Crystal record: TaNbAsO7F (Amm2)

This crystal was modelled from Nb2SbO7F (Cmmm; itself a constructed crystal) by replacing 50% of the Nb by Ta in an ordered pattern, then replacing Sb by As.

How was it computed?
Structure relaxed by r2SCAN in the program VASP. Also run on that structure: the hybrid HSE06 (VASP). Relaxed separately: PBEsol (Quantum ESPRESSO) and the machine-learned potential SevenNet-l3i5.

Computing times, on virtual CPUs of a shared Intel Xeon server
Method | k-points | One run
r2SCAN (VASP) | 5×5×8 | not given
r2SCAN (GPAW) | 5×5×8 | 2.2 min on 8 CPUs
PBEsol (Quantum ESPRESSO) | 5×5×8 | not given
rMS-RPBEl (VASP) | 5×5×8 | not given
TPSS (VASP) | 5×5×8 | not given
HSE06 (VASP) | 3×3×4 | not given
SevenNet-l3i5 | n/a | under 1 s on 1 CPU
One run is the wall time to compute the 11-atom cell from scratch, at fixed geometry with those k-points, plus any analysis of its bands, orbitals and charges, which differs between methods.

The density of states is a broadened average over interpolated bands, and can be 20% or more from the value at the Fermi level itself.

Where are the atoms?
Orthorhombic, Amm2 (No. 38), with a = 3.742 Å, b = 6.441 Å, c = 10.248 Å
O 2b (1/2, 0, 0.0002), 2b (1/2, 0, 0.6745), 2b (1/2, 0, 0.3255), 4d (0, 0.318, 0.3589), 4d (0, 0.182, 0.1410)
F 2a (0, 0, 0.5001)
Ta 2a (0, 0, 0.6967)
Nb 2a (0, 0, 0.3032)
As 2a (0, 0, 0)

What is known of its stability?
At 0 K, SevenNet-l3i5 finds it unstable, with imaginary vibration at the zone centre (down to 26i cm⁻¹).

What does the calculation predict?
Property | Method and value
Band gap (eV) | r2SCAN gives 0.34, HSE06 gives 1.46, PBEsol gives 0.00
Formation energy (eV/atom) | r2SCAN gives −2.473, PBEsol gives −2.311, SevenNet-l3i5 gives −2.178
Volume per atom (Å³) | r2SCAN gives 11.23, PBEsol gives 11.19, SevenNet-l3i5 gives 11.69
Density of states within 0.4 eV of E_F (states/eV per atom) | PBEsol gives 0.16

In r2SCAN the gap is indirect; the valence edge is mainly O p.